Relaxed crystal structures

La2Ti4O11 (R-3c), relaxed in r2SCAN:
{"group": "R-3c", "cell": {"a": 6.154, "c": 35.246}, "sites": [["La", "12c", 0, 0, 0.188], ["Ti", "18e", 0.4018, 0, 0.25], ["Ti", "6b", 0, 0, 0], ["O", "18e", 0.7548, 0, 0.25], ["O", "12c", 0, 0, 0.0915], ["O", "36f", 0.4095, 0.0385, 0.3052]]}

Y2Ti4O11 (R-3c), relaxed in r2SCAN:
{"group": "R-3c", "cell": {"a": 5.976, "c": 35.851}, "sites": [["Y", "12c", 0, 0, 0.163], ["Ti", "18e", 0.361, 0, 0.25], ["Ti", "6b", 0, 0, 0], ["O", "18e", 0.7457, 0, 0.25], ["O", "12c", 0, 0, 0.0994], ["O", "36f", 0.3768, 0.0468, 0.3062]]}

La2Ti4O11 (P63/m), relaxed in r2SCAN:
{"group": "P6_3/m", "cell": {"a": 6.173, "c": 11.673}, "sites": [["La", "4f", "1/3", "2/3", 0.0643], ["Ti", "2b", 0, 0, 0], ["Ti", "6h", 0.7328, 0.6655, 0.25], ["O", "2a", 0, 0, 0.25], ["O", "2d", "2/3", "1/3", 0.25], ["O", "6h", 0.0841, 0.6557, 0.25], ["O", "12i", 0.7406, 0.6958, 0.4172]]}

La2Ti4O11 (P63), relaxed in r2SCAN:
{"group": "P6_3", "cell": {"a": 6.409, "c": 10.9}, "sites": [["La", "2b", "1/3", "2/3", 0.06], ["La", "2b", "1/3", "2/3", 0.4244], ["Ti", "2a", 0, 0, 0.0251], ["Ti", "6c", 0.7712, 0.648, 0.2529], ["O", "2a", 0, 0, 0.2163], ["O", "2b", "2/3", "1/3", 0.3217], ["O", "6c", 0.0506, 0.6046, 0.242], ["O", "6c", 0.7537, 0.7387, 0.4134], ["O", "6c", 0.7218, 0.6744, 0.0796]]}

La2Ti4O11 (P63), relaxed in r2SCAN:
{"group": "P6_3", "cell": {"a": 6.225, "c": 11.435}, "sites": [["La", "2b", "1/3", "2/3", 0.056], ["La", "2b", "1/3", "2/3", 0.4258], ["Ti", "2a", 0, 0, -0.0377], ["Ti", "6c", 0.7417, 0.6621, 0.2365], ["O", "2a", 0, 0, 0.2736], ["O", "2b", "2/3", "1/3", 0.2607], ["O", "6c", 0.0779, 0.6525, 0.2379], ["O", "6c", 0.7271, 0.6846, 0.4141], ["O", "6c", 0.7462, 0.6986, 0.0763]]}

La2Ti4O11 (P63), relaxed in r2SCAN:
{"group": "P6_3", "cell": {"a": 6.128, "c": 11.982}, "sites": [["La", "2a", 0, 0, 0.185], ["La", "2b", "1/3", "2/3", 0.2447], ["Ti", "2b", "2/3", "1/3", 0.2448], ["Ti", "6c", 0.3641, -0.0011, -0.012], ["O", "6c", 0.7566, 0.0018, 0.0094], ["O", "2b", "1/3", "2/3", 0.02], ["O", "2b", "1/3", "2/3", 0.4476], ["O", "6c", 0.4122, 0.0539, 0.1556], ["O", "6c", 0.3211, 0.9395, 0.8281]]}

La2Ti4O11 (P21), relaxed in r2SCAN:
{"group": "P2_1", "cell": {"a": 6.228, "b": 11.919, "c": 6.231, "beta": 122.09}, "sites": [["La", "2a", 0.0045, 0.185, 0.0049], ["La", "2a", 0.6708, 0.2408, 0.3359], ["Ti", "2a", 0.3383, 0.2395, 0.6705], ["Ti", "2a", 0.9877, 0.9831, 0.3413], ["Ti", "2a", 0.3441, 0.9834, -0.0087], ["Ti", "2a", 0.6168, 0.9848, 0.6141], ["O", "2a", 0.0024, 0.0102, 0.7734], ["O", "2a", 0.7744, 0.005, 1.0001], ["O", "2a", 0.265, 0.0032, 0.2662], ["O", "2a", 0.6692, 0.0143, 0.3309], ["O", "2a", 0.6673, 0.4448, 0.33], ["O", "2a", 0.0555, 0.1519, 0.4086], ["O", "2a", 0.3641, 0.1514, 0.9464], ["O", "2a", 0.5895, 0.1525, 0.6425], ["O", "2a", 0.9327, 0.8225, 0.3175], ["O", "2a", 0.3666, 0.8217, 0.051], ["O", "2a", 0.6757, 0.8259, 0.6145]]}

La2Ti4O11 (P31c), relaxed in r2SCAN:
{"group": "P31c", "cell": {"a": 6.148, "c": 23.48}, "sites": [["La", "2b", "2/3", "1/3", 0.0936], ["La", "2a", 0, 0, 0.1275], ["La", "2b", "2/3", "1/3", 0.3515], ["La", "2b", "1/3", "2/3", 0.4076], ["Ti", "6c", 0.0717, 0.3379, 1.0012], ["Ti", "2b", "1/3", "2/3", 0.141], ["Ti", "6c", 0.3099, 0.3351, 0.2507], ["Ti", "2a", 0, 0, 0.374], ["O", "6c", 0.4181, 0.3313, -0.0002], ["O", "2a", 0, 0, 0.0184], ["O", "2b", "1/3", "2/3", 0.9818], ["O", "6c", 0.0818, 0.3912, 0.0816], ["O", "6c", 0.0348, 0.2861, 0.9176], ["O", "6c", 0.9099, 0.3362, 0.2612], ["O", "2a", 0, 0, 0.2309], ["O", "2b", "1/3", "2/3", 0.2349], ["O", "6c", 0.3577, 0.377, 0.1645], ["O", "6c", 0.2572, 0.3079, 0.3323]]}

La2Ti4O11 (P321), relaxed in r2SCAN:
{"group": "P321", "cell": {"a": 6.203, "c": 11.896}, "sites": [["La", "2c", 0, 0, 0.1784], ["La", "2d", "1/3", "2/3", 0.2651], ["Ti", "2d", "2/3", "1/3", 0.2626], ["Ti", "3e", 0.4096, 0, 0], ["Ti", "3f", 0.6634, 0, 0.5], ["O", "3e", 0.751, 0, 0], ["O", "3f", 0.2378, 0, 0.5], ["O", "2d", "1/3", "2/3", 0.0368], ["O", "2d", "1/3", "2/3", 0.4628], ["O", "6g", 0.4052, 0.0517, 0.1598], ["O", "6g", 0.671, 0.062, 0.3327]]}

La2Ti4O11 (P21), relaxed in HSEsol:
{"group": "P2_1", "cell": {"a": 6.156, "b": 11.793, "c": 6.154, "beta": 122}, "sites": [["La", "2a", 0.0046, 0.185, 0.0048], ["La", "2a", 0.6703, 0.2408, 0.3358], ["Ti", "2a", 0.3378, 0.2412, 0.6697], ["Ti", "2a", 0.989, 0.9842, 0.3435], ["Ti", "2a", 0.3453, 0.9845, 0.9914], ["Ti", "2a", 0.6175, 0.986, 0.6152], ["O", "2a", 0.0017, 0.0103, 0.7716], ["O", "2a", 0.7739, 0.0058, 0.0002], ["O", "2a", 0.2642, 0.0041, 0.2652], ["O", "2a", 0.6686, 0.0149, 0.3305], ["O", "2a", 0.6673, 0.4451, 0.3305], ["O", "2a", 0.0553, 0.1521, 0.409], ["O", "2a", 0.3633, 0.1516, 0.9463], ["O", "2a", 0.5892, 0.1526, 0.6421], ["O", "2a", 0.9328, 0.8231, 0.3182], ["O", "2a", 0.3679, 0.822, 0.0516], ["O", "2a", 0.6754, 0.8259, 0.6142]]}

La2Ti4O11 (R3c), relaxed in r2SCAN:
{"group": "R3c", "cell": {"a": 6.188, "c": 34.72}, "sites": [["La", "6a", 0, 0, 0.19], ["La", "6a", 0, 0, 0.3132], ["Ti", "6a", 0, 0, 0.9929], ["Ti", "18b", 0.4076, 0.994, 0.25], ["O", "6a", 0, 0, 0.9259], ["O", "6a", 0, 0, 0.0961], ["O", "18b", 0.7497, 0.9968, 0.2505], ["O", "18b", 0.3991, 0.0241, 0.3094], ["O", "18b", 0.3862, 0.9779, 0.197]]}

La2Ti5O13 (Pba2), relaxed in r2SCAN:
{"group": "Pba2", "cell": {"a": 6.226, "b": 19.234, "c": 3.834}, "sites": [["La", "4c", 0.2035, 0.1368, 0.51], ["Ti", "2a", 0, 0, 0.0503], ["Ti", "4c", 0.5982, 0.07, -0.0338], ["Ti", "4c", 0.7802, 0.2127, 0.0285], ["O", "4c", 0.2966, 0.0315, 0.009], ["O", "4c", 0.8935, 0.0971, 0.0082], ["O", "4c", 0.1158, 0.2054, 0.0099], ["O", "4c", 0.5135, 0.1651, 1.015], ["O", "2a", 0, 0, 0.5131], ["O", "4c", 0.5551, 0.0743, 0.5093], ["O", "4c", 0.824, 0.2204, 0.5074]]}

La2Ti5O13 (C2), relaxed in r2SCAN:
{"group": "C2", "cell": {"a": 12.165, "b": 7.555, "c": 20.668, "beta": 95.65}, "sites": [["La", "4c", 0.1277, 0.0003, 0.3599], ["La", "4c", 0.1347, 0.4998, 0.3685], ["La", "4c", 0.2323, 0, 0.8624], ["La", "4c", 0.2391, 0.4993, 0.8351], ["Ti", "4c", 0.0174, 0.2708, 0.9281], ["Ti", "4c", 0.0219, 0.7715, 0.93], ["Ti", "4c", 0.0395, 0.2532, 0.2311], ["Ti", "4c", 0.041, 0.7489, 0.2301], ["Ti", "4c", 0.0579, 0.2713, 0.5664], ["Ti", "4c", 0.0577, 0.7723, 0.5663], ["Ti", "4c", 0.1698, 0.7489, 0.6996], ["Ti", "4c", 0.1709, 0.2404, 0.6991], ["Ti", "4c", 0.2486, 0.2352, 0.999], ["Ti", "4c", 0.2498, 0.728, 0.5], ["O", "4c", 0.0077, 0.5029, 0.9189], ["O", "4c", 0.0238, 0.2588, 0.6585], ["O", "4c", 0.024, 0.7423, 0.6582], ["O", "4c", 0.0243, 0.5001, 0.2381], ["O", "4c", 0.0301, 0.502, 0.5686], ["O", "4c", 0.0438, 0.0028, 0.5772], ["O", "4c", 0.0437, 0.9997, 0.248], ["O", "4c", 0.0461, 0.994, 0.9014], ["O", "4c", 0.0956, 0.2336, 0.4744], ["O", "4c", 0.0959, 0.7709, 0.4742], ["O", "4c", 0.0968, 0.2269, 0.0173], ["O", "4c", 0.0977, 0.7914, 0.0179], ["O", "4c", 0.1002, 0.2434, 0.1538], ["O", "4c", 0.1063, 0.7568, 0.1551], ["O", "4c", 0.13, 0.2327, 0.7829], ["O", "4c", 0.1301, 0.7653, 0.7833], ["O", "4c", 0.1652, 0.2612, 0.2929], ["O", "4c", 0.1651, 0.7383, 0.2933], ["O", "4c", 0.1823, 0.2857, 0.9103], ["O", "4c", 0.1846, 0.7158, 0.9116], ["O", "4c", 0.1885, 0.9986, 0.689], ["O", "4c", 0.201, 0.4997, 0.7088], ["O", "4c", 0.2144, 0.2719, 0.5929], ["O", "4c", 0.214, 0.7278, 0.5925], ["O", "4c", 0.2365, 0.4982, 0.4844], ["O", "4c", 0.2372, 0.5052, 0.0233]]}
